Relaxed point defects in SiGe (P-6m2)

Each is one defect in a periodic cell, named by the atoms that it adds and removes. Nearby atoms may have rearranged, and its site needn't be the most stable one. Unless it was free, the lattice is the bulk crystal's, which may come from another functional.

One Ge vacancy (Ge27Si28, charge -2), loosely relaxed in r2SCAN:
55
Lattice="-7.8193 -6.7717 0 -9.7741 3.3858 0 0 0 -12.9304" pbc="T T T"
Si -7.815 -4.497 -11.802
Si -11.708 -4.524 -11.717
Si -13.717 -1.136 -11.717
Si -9.78 -1.147 -11.735
Si -5.897 -1.145 -11.732
Si -1.944 -1.118 -11.722
Si -7.822 2.269 -11.727
Si -11.754 -2.256 -10.951
Si -3.917 -2.245 -10.965
Si -9.765 1.115 -10.957
Si -5.857 1.125 -10.971
Si -9.717 -5.624 -10.936
Si -7.845 -2.274 -10.922
Si -15.692 -2.246 -10.919
Ge -5.789 1.092 -8.551
Ge -6.377 -5.491 -8.472
Ge -9.241 -5.444 -8.512
Ge -7.919 -2.737 -8.477
Ge -11.845 -2.264 -8.522
Ge -3.918 -2.199 -8.539
Ge -9.708 1.079 -8.526
Ge -11.515 -4.568 -7.711
Ge -9.753 -1.21 -7.715
Ge -6.002 -1.213 -7.713
Ge -13.88 -1.117 -7.69
Ge -1.863 -1.038 -7.709
Ge -7.755 2.347 -7.731
Ge -7.804 -4.52 -5.646
Ge -9.755 -1.14 -5.251
Ge -7.791 2.29 -5.256
Ge -11.672 -4.541 -5.245
Ge -13.717 -1.134 -5.238
Ge -5.901 -1.143 -5.249
Ge -1.931 -1.106 -5.246
Ge -9.662 -5.597 -4.392
Ge -7.83 -2.363 -4.397
Ge -11.732 -2.256 -4.39
Ge -15.726 -2.207 -4.388
Ge -3.901 -2.239 -4.393
Ge -9.744 1.133 -4.393
Ge -5.846 1.127 -4.385
Si -9.755 -5.628 -1.977
Si -7.821 -2.253 -1.981
Si -15.64 -2.246 -1.975
Si -11.734 -2.249 -1.961
Si -3.905 -2.241 -1.96
Si -9.762 1.135 -1.965
Si -5.851 1.138 -1.956
Si -11.709 -4.52 -1.177
Si -7.812 -4.513 -1.209
Si -13.694 -1.13 -1.178
Si -9.776 -1.138 -1.187
Si -5.871 -1.137 -1.186
Si -1.942 -1.123 -1.184
Si -7.814 2.259 -1.181

One Si vacancy (Ge28Si27, charge -2), loosely relaxed in r2SCAN:
55
Lattice="-7.8193 -6.7717 0 -9.7741 3.3858 0 0 0 -12.9304" pbc="T T T"
Si -11.742 -4.523 -11.684
Si -7.798 -4.527 -11.695
Si -13.737 -1.153 -11.685
Si -9.797 -1.136 -11.681
Si -5.881 -1.147 -11.682
Si -1.961 -1.137 -11.682
Si -7.821 2.278 -11.683
Si -9.76 -5.636 -10.934
Si -11.775 -2.252 -10.92
Si -7.845 -2.272 -10.916
Si -3.923 -2.279 -10.925
Si -9.762 1.127 -10.92
Si -5.881 1.12 -10.926
Ge -15.663 -2.262 -10.596
Ge -9.575 -5.656 -8.516
Ge -7.869 -2.355 -8.483
Ge -3.991 -2.356 -8.499
Ge -11.933 -2.211 -8.49
Ge -9.632 1.201 -8.493
Ge -5.883 1.204 -8.499
Ge -7.274 -4.684 -7.77
Ge -15.531 -4.007 -7.766
Ge -11.611 -4.514 -7.681
Ge -14.212 -1.342 -7.693
Ge -1.938 -1.189 -7.668
Ge -9.833 -1.104 -7.653
Ge -5.921 -1.084 -7.682
Ge -7.763 -4.532 -5.283
Ge -7.789 2.278 -5.278
Ge -11.702 -4.521 -5.217
Ge -13.739 -1.149 -5.239
Ge -9.777 -1.127 -5.2
Ge -5.873 -1.109 -5.214
Ge -1.944 -1.148 -5.208
Ge -9.733 -5.639 -4.36
Ge -11.747 -2.248 -4.356
Ge -15.647 -2.277 -4.255
Ge -7.811 -2.28 -4.346
Ge -3.918 -2.266 -4.345
Ge -9.731 1.147 -4.345
Ge -5.861 1.153 -4.33
Si -9.763 -5.636 -1.929
Si -15.643 -2.252 -1.873
Si -7.824 -2.254 -1.922
Si -3.917 -2.256 -1.916
Si -11.744 -2.248 -1.926
Si -9.764 1.14 -1.92
Si -5.862 1.141 -1.911
Si -11.724 -4.519 -1.14
Si -7.825 -4.516 -1.128
Si -13.691 -1.135 -1.123
Si -9.785 -1.133 -1.142
Si -5.873 -1.135 -1.136
Si -1.954 -1.138 -1.142
Si -7.818 2.251 -1.118

One Si vacancy (Ge28Si27, charge -1, atomic moments summing to 0.6 μB), loosely relaxed in r2SCAN:
55
Lattice="-7.8193 -6.7717 0 -9.7741 3.3858 0 0 0 -12.9304" pbc="T T T"
Si -11.747 -4.51 -11.688
Si -7.836 -4.496 -11.706
Si -13.724 -1.125 -11.677
Si -9.797 -1.119 -11.691
Si -5.888 -1.132 -11.688
Si -1.967 -1.125 -11.687
Si -7.831 2.292 -11.646
Si -9.778 -5.628 -10.939
Si -11.764 -2.239 -10.927
Si -7.851 -2.244 -10.924
Si -3.926 -2.25 -10.925
Si -9.774 1.142 -10.915
Si -5.883 1.138 -10.919
Ge -15.688 -2.19 -10.637
Ge -9.621 -5.677 -8.525
Ge -7.848 -2.372 -8.501
Ge -3.997 -2.369 -8.506
Ge -11.88 -2.217 -8.502
Ge -9.644 1.2 -8.492
Ge -5.882 1.206 -8.497
Ge -7.313 -4.739 -7.831
Ge -11.624 -4.514 -7.663
Ge -15.539 -4.025 -7.702
Ge -14.139 -1.378 -7.714
Ge -1.943 -1.206 -7.652
Ge -5.917 -1.089 -7.669
Ge -9.804 -1.11 -7.635
Ge -7.748 -4.561 -5.308
Ge -11.699 -4.526 -5.205
Ge -13.735 -1.168 -5.245
Ge -1.944 -1.16 -5.2
Ge -9.774 -1.136 -5.191
Ge -5.871 -1.112 -5.21
Ge -7.79 2.255 -5.249
Ge -9.727 -5.646 -4.368
Ge -7.805 -2.293 -4.364
Ge -3.921 -2.277 -4.354
Ge -15.641 -2.283 -4.255
Ge -11.746 -2.253 -4.349
Ge -9.734 1.138 -4.328
Ge -5.854 1.147 -4.313
Si -9.76 -5.638 -1.933
Si -7.819 -2.257 -1.934
Si -3.918 -2.258 -1.922
Si -15.642 -2.249 -1.869
Si -11.745 -2.246 -1.918
Si -9.761 1.143 -1.904
Si -5.863 1.145 -1.895
Si -9.78 -1.132 -1.152
Si -11.722 -4.517 -1.145
Si -7.826 -4.513 -1.14
Si -13.695 -1.13 -1.121
Si -5.873 -1.133 -1.145
Si -1.956 -1.137 -1.149
Si -7.818 2.267 -1.098

One interstitial Ge atom (Ge29Si28, charge +2), relaxed in r2SCAN:
57
Lattice="-7.8193 -6.7717 0 -9.7741 3.3858 0 0 0 -12.9304" pbc="T T T"
Si -13.685 -1.144 -11.751
Si -9.783 -1.126 -11.751
Si -5.864 -1.13 -11.751
Si -11.715 -4.511 -11.75
Si -7.819 -4.511 -11.744
Si -1.953 -1.13 -11.748
Si -7.816 2.253 -11.746
Si -9.765 -5.64 -10.996
Si -15.642 -2.257 -10.999
Si -11.726 -2.253 -10.991
Si -3.908 -2.263 -11.02
Si -7.818 -2.24 -11.008
Si -9.77 1.136 -10.999
Si -5.847 1.135 -11.013
Ge -9.786 -5.604 -8.579
Ge -3.97 -2.305 -8.621
Ge -15.625 -2.248 -8.584
Ge -11.732 -2.247 -8.589
Ge -7.829 -2.149 -8.606
Ge -9.777 1.115 -8.579
Ge -5.775 1.096 -8.615
Ge -11.725 -4.494 -7.691
Ge -7.82 -4.419 -7.739
Ge -13.68 -1.162 -7.694
Ge -2.044 -1.17 -7.737
Ge -9.804 -1.14 -7.691
Ge -5.854 -1.135 -7.695
Ge -7.74 2.187 -7.741
Ge -9.772 3.372 -6.431
Ge -11.728 -4.492 -5.254
Ge -13.684 -1.161 -5.255
Ge -9.812 -1.14 -5.254
Ge -5.863 -1.135 -5.253
Ge -7.824 -4.415 -5.206
Ge -2.063 -1.18 -5.204
Ge -7.732 2.181 -5.2
Ge -9.793 -5.617 -4.359
Ge -15.626 -2.256 -4.356
Ge -11.74 -2.255 -4.355
Ge -9.78 1.107 -4.365
Ge -3.985 -2.314 -4.32
Ge -7.837 -2.151 -4.332
Ge -5.772 1.083 -4.32
Si -11.731 -2.246 -1.952
Si -9.769 -5.634 -1.941
Si -15.643 -2.25 -1.939
Si -3.915 -2.255 -1.924
Si -7.825 -2.235 -1.93
Si -9.775 1.147 -1.945
Si -5.852 1.135 -1.925
Si -11.719 -4.511 -1.192
Si -7.822 -4.512 -1.193
Si -13.687 -1.143 -1.193
Si -9.787 -1.125 -1.194
Si -5.865 -1.131 -1.183
Si -1.957 -1.129 -1.194
Si -7.818 2.252 -1.194

One interstitial Ge atom (Ge29Si28, charge -2), loosely relaxed in r2SCAN:
57
Lattice="-7.8193 -6.7717 0 -9.7741 3.3858 0 0 0 -12.9304" pbc="T T T"
Si -11.763 -4.565 -11.775
Si -8.001 -4.456 -11.759
Si -9.606 -1.095 -11.76
Si -13.964 -0.975 -11.791
Si -1.905 -1.185 -11.736
Si -5.77 -1.103 -11.742
Si -7.845 2.335 -11.73
Si -9.851 -5.702 -11.001
Si -15.868 -2.163 -11.043
Si -7.684 -2.222 -11.023
Si -3.878 -2.207 -10.963
Si -9.753 1.125 -10.976
Si -5.917 1.173 -10.977
Si -10.512 -2.862 -10.57
Ge -13.157 -2.827 -10.571
Ge -9.815 -5.618 -8.589
Ge -7.846 -2.252 -8.604
Ge -15.673 -2.226 -8.619
Ge -3.936 -2.232 -8.554
Ge -9.804 1.135 -8.561
Ge -5.9 1.142 -8.567
Ge -11.716 -2.306 -8.493
Ge -7.856 -4.513 -7.703
Ge -13.713 -1.123 -7.704
Ge -9.772 -1.123 -7.657
Ge -5.906 -1.136 -7.689
Ge -1.979 -1.119 -7.693
Ge -7.856 2.276 -7.709
Ge -11.77 -4.567 -7.619
Ge -11.785 -4.535 -5.176
Ge -7.897 -4.515 -5.238
Ge -13.762 -1.124 -5.226
Ge -9.816 -1.127 -5.198
Ge -5.917 -1.134 -5.232
Ge -1.999 -1.136 -5.235
Ge -7.865 2.267 -5.242
Ge -3.947 -2.242 -4.356
Ge -9.804 1.146 -4.351
Ge -9.821 -5.65 -4.327
Ge -7.857 -2.253 -4.338
Ge -15.712 -2.24 -4.347
Ge -11.791 -2.24 -4.335
Ge -5.924 1.129 -4.328
Si -9.8 -5.601 -1.915
Si -15.679 -2.206 -1.937
Si -11.76 -2.188 -1.907
Si -7.827 -2.216 -1.932
Si -3.92 -2.2 -1.95
Si -9.783 1.184 -1.936
Si -5.892 1.179 -1.91
Si -11.746 -4.45 -1.19
Si -7.848 -4.472 -1.174
Si -13.728 -1.072 -1.187
Si -9.773 -1.092 -1.183
Si -5.856 -1.095 -1.169
Si -1.957 -1.102 -1.163
Si -7.833 2.31 -1.161

One interstitial Ge atom (Ge29Si28, charge -1, atomic moments summing to 0.4 μB), loosely relaxed in r2SCAN:
57
Lattice="-7.8193 -6.7717 0 -9.7741 3.3858 0 0 0 -12.9304" pbc="T T T"
Si -11.754 -4.583 -11.773
Si -7.99 -4.453 -11.763
Si -9.632 -1.092 -11.753
Si -13.95 -0.986 -11.788
Si -1.921 -1.174 -11.734
Si -5.785 -1.091 -11.745
Si -7.864 2.326 -11.731
Si -9.834 -5.689 -10.979
Si -15.857 -2.164 -11.038
Si -7.7 -2.209 -11.023
Si -3.891 -2.204 -10.964
Si -9.767 1.13 -10.969
Si -5.924 1.186 -10.967
Si -10.523 -2.867 -10.533
Ge -13.146 -2.829 -10.513
Ge -9.813 -5.619 -8.573
Ge -7.842 -2.254 -8.603
Ge -15.68 -2.227 -8.611
Ge -3.935 -2.225 -8.559
Ge -9.807 1.147 -8.56
Ge -5.899 1.148 -8.559
Ge -11.704 -2.297 -8.443
Ge -7.858 -4.511 -7.698
Ge -13.726 -1.114 -7.709
Ge -9.753 -1.107 -7.655
Ge -5.906 -1.134 -7.694
Ge -1.982 -1.12 -7.691
Ge -7.856 2.277 -7.706
Ge -11.768 -4.571 -7.609
Ge -11.777 -4.535 -5.174
Ge -7.883 -4.509 -5.239
Ge -13.744 -1.122 -5.235
Ge -9.804 -1.122 -5.2
Ge -5.907 -1.128 -5.238
Ge -1.99 -1.128 -5.237
Ge -7.859 2.273 -5.245
Ge -15.695 -2.235 -4.362
Ge -11.776 -2.239 -4.352
Ge -3.939 -2.238 -4.367
Ge -9.798 1.152 -4.36
Ge -9.81 -5.643 -4.338
Ge -7.845 -2.248 -4.35
Ge -5.919 1.133 -4.339
Si -3.928 -2.211 -1.957
Si -9.802 -5.61 -1.928
Si -15.679 -2.216 -1.948
Si -11.762 -2.197 -1.924
Si -7.835 -2.221 -1.942
Si -9.792 1.172 -1.944
Si -5.898 1.17 -1.925
Si -11.755 -4.466 -1.196
Si -7.856 -4.482 -1.183
Si -13.733 -1.087 -1.192
Si -9.786 -1.103 -1.182
Si -5.868 -1.102 -1.176
Si -1.969 -1.112 -1.169
Si -7.846 2.295 -1.17

One interstitial Si atom (Ge28Si29, charge +2), loosely relaxed in r2SCAN:
57
Lattice="-7.8193 -6.7717 0 -9.7741 3.3858 0 0 0 -12.9304" pbc="T T T"
Si -11.73 -4.462 -11.76
Si -9.723 -1.157 -11.753
Si -13.604 -1.075 -11.755
Si -1.928 -1.106 -11.753
Si -7.766 -4.477 -11.735
Si -5.818 -1.105 -11.749
Si -7.759 2.274 -11.743
Si -9.773 -5.578 -10.996
Si -15.532 -2.2 -10.955
Si -11.69 -2.227 -10.97
Si -7.76 -2.225 -10.974
Si -3.872 -2.214 -10.97
Si -9.727 1.111 -10.991
Si -5.819 1.141 -10.975
Ge -7.804 -6.753 -9.575
Ge -11.74 -2.227 -8.565
Ge -7.76 -2.238 -8.574
Ge -3.897 -2.226 -8.567
Ge -5.838 1.117 -8.576
Ge -9.845 -5.547 -8.501
Si -15.533 -2.214 -8.529
Ge -9.733 1.015 -8.504
Ge -7.76 -4.495 -7.671
Ge -5.836 -1.122 -7.653
Ge -1.951 -1.141 -7.652
Ge -7.762 2.256 -7.671
Ge -11.814 -4.449 -7.615
Ge -9.746 -1.26 -7.623
Ge -13.647 -1.088 -7.625
Ge -11.709 -4.494 -5.18
Ge -7.776 -4.503 -5.208
Ge -13.656 -1.101 -5.183
Ge -9.737 -1.127 -5.188
Ge -5.831 -1.105 -5.213
Ge -1.914 -1.105 -5.2
Ge -7.791 2.286 -5.212
Ge -9.733 -5.609 -4.361
Ge -7.768 -2.236 -4.352
Ge -3.872 -2.214 -4.356
Ge -9.731 1.154 -4.367
Ge -5.841 1.153 -4.353
Ge -15.599 -2.23 -4.342
Ge -11.693 -2.226 -4.345
Si -9.731 -5.602 -1.945
Si -15.592 -2.22 -1.933
Si -11.688 -2.214 -1.942
Si -7.768 -2.226 -1.939
Si -3.866 -2.211 -1.943
Si -9.726 1.163 -1.949
Si -5.824 1.166 -1.94
Si -11.69 -4.482 -1.197
Si -7.775 -4.497 -1.186
Si -13.64 -1.095 -1.19
Si -9.727 -1.11 -1.195
Si -5.822 -1.103 -1.187
Si -1.907 -1.102 -1.203
Si -7.779 2.284 -1.191

One interstitial Si atom (Ge28Si29, charge -2), loosely relaxed in r2SCAN:
57
Lattice="-7.8193 -6.7717 0 -9.7741 3.3858 0 0 0 -12.9304" pbc="T T T"
Si -11.803 -4.475 -11.753
Si -7.968 -4.395 -11.762
Si -13.437 -1.092 -11.763
Si -7.787 2.238 -11.772
Si -5.744 -1.173 -11.73
Si -9.608 -1.089 -11.733
Si -1.902 -1.052 -11.727
Si -9.887 -5.564 -11.028
Si -3.817 -2.255 -10.977
Si -11.518 -2.229 -11.031
Si -7.717 -2.209 -10.965
Si -5.864 1.086 -10.999
Si -9.743 1.2 -10.967
Si -14.35 -2.852 -10.571
Si -16.934 -2.827 -10.61
Ge -9.75 -5.622 -8.61
Ge -11.707 -2.255 -8.615
Ge -3.886 -2.258 -8.563
Ge -7.792 -2.232 -8.556
Ge -9.753 1.141 -8.561
Ge -5.844 1.153 -8.586
Ge -15.622 -2.32 -8.528
Ge -11.704 -4.511 -7.705
Ge -7.807 -4.504 -7.696
Ge -13.654 -1.144 -7.684
Ge -9.767 -1.138 -7.693
Ge -5.832 -1.121 -7.693
Ge -1.937 -1.118 -7.703
Ge -7.805 2.201 -7.623
Ge -11.735 -4.512 -5.238
Ge -7.824 -4.511 -5.222
Ge -13.659 -1.126 -5.217
Ge -9.758 -1.133 -5.234
Ge -5.841 -1.136 -5.233
Ge -1.934 -1.117 -5.238
Ge -7.805 2.24 -5.18
Ge -7.79 -2.243 -4.351
Ge -3.872 -2.243 -4.351
Ge -9.776 -5.624 -4.342
Ge -15.625 -2.238 -4.338
Ge -11.701 -2.246 -4.344
Ge -9.764 1.13 -4.33
Ge -5.842 1.124 -4.327
Si -9.743 -5.593 -1.931
Si -15.6 -2.183 -1.912
Si -11.668 -2.218 -1.934
Si -7.766 -2.199 -1.94
Si -3.853 -2.203 -1.934
Si -9.733 1.181 -1.912
Si -5.825 1.171 -1.911
Si -11.688 -4.476 -1.17
Si -7.791 -4.462 -1.173
Si -13.613 -1.093 -1.183
Si -9.701 -1.09 -1.162
Si -5.8 -1.1 -1.158
Si -1.902 -1.077 -1.16
Si -7.773 2.329 -1.189

One interstitial Si atom (Ge28Si29, charge -1, atomic moments summing to 0.3 μB), loosely relaxed in r2SCAN:
57
Lattice="-7.8193 -6.7717 0 -9.7741 3.3858 0 0 0 -12.9304" pbc="T T T"
Si -11.794 -4.463 -11.758
Si -7.956 -4.408 -11.761
Si -13.458 -1.084 -11.758
Si -7.778 2.214 -11.772
Si -5.76 -1.159 -11.729
Si -9.618 -1.082 -11.735
Si -1.919 -1.059 -11.728
Si -9.879 -5.56 -11.022
Si -11.531 -2.212 -11.026
Si -7.724 -2.211 -10.964
Si -3.83 -2.246 -10.97
Si -5.845 1.105 -10.976
Si -9.749 1.209 -10.955
Si -16.913 -2.835 -10.563
Si -14.359 -2.852 -10.538
Ge -9.753 -5.622 -8.602
Ge -11.705 -2.253 -8.61
Ge -7.79 -2.224 -8.558
Ge -3.886 -2.246 -8.56
Ge -9.751 1.148 -8.553
Ge -5.841 1.154 -8.571
Ge -15.617 -2.318 -8.479
Ge -11.705 -4.509 -7.702
Ge -7.819 -4.494 -7.698
Ge -13.644 -1.129 -7.682
Ge -9.767 -1.137 -7.698
Ge -5.834 -1.121 -7.691
Ge -1.935 -1.116 -7.699
Ge -7.801 2.193 -7.608
Ge -11.721 -4.507 -5.241
Ge -7.809 -4.509 -5.228
Ge -13.654 -1.124 -5.218
Ge -9.751 -1.129 -5.241
Ge -5.837 -1.131 -5.236
Ge -1.928 -1.115 -5.24
Ge -7.799 2.238 -5.174
Ge -9.761 -5.621 -4.358
Ge -15.615 -2.239 -4.35
Ge -11.693 -2.243 -4.356
Ge -7.785 -2.24 -4.362
Ge -3.871 -2.238 -4.361
Ge -9.76 1.132 -4.341
Ge -5.83 1.129 -4.341
Si -9.744 -5.603 -1.944
Si -15.602 -2.193 -1.926
Si -11.674 -2.219 -1.945
Si -7.773 -2.21 -1.949
Si -3.861 -2.213 -1.944
Si -9.738 1.172 -1.926
Si -5.824 1.163 -1.928
Si -11.695 -4.482 -1.18
Si -7.796 -4.476 -1.18
Si -13.624 -1.101 -1.184
Si -9.71 -1.097 -1.168
Si -5.812 -1.11 -1.165
Si -1.913 -1.092 -1.168
Si -7.778 2.312 -1.199
